Relaxed crystal structures

MnHfO3 (R-3), relaxed in r2SCAN+U+rVV10:
{"group": "R-3", "cell": {"a": 5.396, "c": 14.377}, "sites": [["Mn", "6c", 0, 0, 0.3609], ["Hf", "6c", 0, 0, 0.1469], ["O", "18f", 0.3076, 0.0164, 0.2464]]}

MnGe2O6 (P42/mnm), relaxed in r2SCAN+U+rVV10:
{"group": "P4_2/mnm", "cell": {"a": 4.39, "c": 8.637}, "sites": [["Mn", "2a", 0, 0, 0], ["Ge", "4e", 0, 0, 0.3334], ["O", "4f", 0.3062, 0.3062, 0], ["O", "8j", 0.3056, 0.3056, 0.3322]]}

AgMnVO4 (Pnma), relaxed in r2SCAN+U+rVV10:
{"group": "Pnma", "cell": {"a": 9.522, "b": 6.785, "c": 5.345}, "sites": [["Mn", "4a", 0, 0, 0], ["Ag", "4c", 0.3496, 0.25, 1.0045], ["V", "4c", 0.1781, 0.25, 0.4821], ["O", "4c", 0.1186, 0.25, 0.7902], ["O", "4c", 0.3623, 0.25, 0.4432], ["O", "8d", 0.1152, 0.051, 0.3251]]}

AgMnAsO4 (Pnma), relaxed in r2SCAN+U+rVV10:
{"group": "Pnma", "cell": {"a": 9.441, "b": 6.925, "c": 5.326}, "sites": [["Mn", "4a", 0, 0, 0], ["Ag", "4c", 0.3534, 0.25, 1.0014], ["As", "4c", 0.1758, 0.25, 0.4783], ["O", "4c", 0.1193, 0.25, 0.7815], ["O", "4c", 0.3575, 0.25, 0.4532], ["O", "8d", 0.1196, 0.0524, 0.3222]]}

Cu3Mn2TaO6 (C2/m), relaxed in r2SCAN+U+rVV10:
{"group": "C2/m", "cell": {"a": 5.503, "b": 9.52, "c": 6.053, "beta": 107.81}, "sites": [["Ta", "2a", 0, 0, 0], ["Mn", "4g", 0, 0.3334, 0], ["Cu", "2d", 0, 0.5, 0.5], ["Cu", "4h", 0, 0.1586, 0.5], ["O", "4i", 0.3685, 0, 0.1846], ["O", "8j", 0.9087, 0.1539, 0.1841]]}

Ag2Mn(CO3)2 (R-3), relaxed in r2SCAN+U+rVV10:
{"group": "R-3", "cell": {"a": 5.052, "c": 16.948}, "sites": [["Mn", "3a", 0, 0, 0], ["Ag", "6c", 0, 0, 0.1971], ["C", "6c", 0, 0, 0.4081], ["O", "18f", 0.2742, 0.3875, 0.0757]]}

Ag2MnTeO6 (P-31c), relaxed in HSE06+D3:
{"group": "P-31c", "cell": {"a": 5.075, "c": 11.17}, "sites": [["Te", "2a", 0, 0, 0.25], ["Mn", "2c", "1/3", "2/3", 0.25], ["Ag", "4f", "1/3", "2/3", 0.5352], ["O", "12i", 0.2867, 0.3385, 0.3451]]}

Ag2MnWO6 (P-31c), relaxed in HSE06+D3:
{"group": "P-31c", "cell": {"a": 5.071, "c": 11.039}, "sites": [["W", "2a", 0, 0, 0.25], ["Mn", "2c", "1/3", "2/3", 0.25], ["Ag", "4f", "1/3", "2/3", 0.5371], ["O", "12i", 0.2796, 0.3372, 0.3465]]}

Ag2MnTeO6 (P-31c), relaxed in r2SCAN+U+rVV10:
{"group": "P-31c", "cell": {"a": 5.109, "c": 11.101}, "sites": [["Te", "2a", 0, 0, 0.25], ["Mn", "2c", "1/3", "2/3", 0.25], ["Ag", "4f", "1/3", "2/3", 0.5339], ["O", "12i", 0.2886, 0.3382, 0.3469]]}

Ag2MnTeO6 (R3), relaxed in r2SCAN+U+rVV10:
{"group": "R3", "cell": {"a": 5.108, "c": 16.689}, "sites": [["Te", "3a", 0, 0, 0.166], ["Mn", "3a", 0, 0, 0.8383], ["Ag", "3a", 0, 0, 0.3582], ["Ag", "3a", 0, 0, 0.646], ["O", "9b", 0.332, 0.0479, 0.2335], ["O", "9b", 0.6749, 0.9579, 0.7709]]}

Ag2MnTeO6 (P6322), relaxed in r2SCAN+U+rVV10:
{"group": "P6_322", "cell": {"a": 5.103, "c": 11.099}, "sites": [["Te", "2b", 0, 0, 0.25], ["Mn", "2c", "1/3", "2/3", 0.25], ["Ag", "4f", "1/3", "2/3", 0.5331], ["O", "12i", 0.2894, 0.3382, 0.3467]]}

Ag2MnTeO6 (Imma), relaxed in r2SCAN+U+rVV10:
{"group": "Imma", "cell": {"a": 7.17, "b": 6.996, "c": 9.897}, "sites": [["Mn", "4a", 0, 0, 0], ["Te", "4c", 0.25, 0.25, 0.25], ["Ag", "4b", 0, 0, 0.5], ["Ag", "4d", 0.25, 0.25, 0.75], ["O", "4e", 0, 0.25, 0.9297], ["O", "4e", 0, 0.25, 0.3289], ["O", "16j", 0.1959, 0.0506, 0.1253]]}
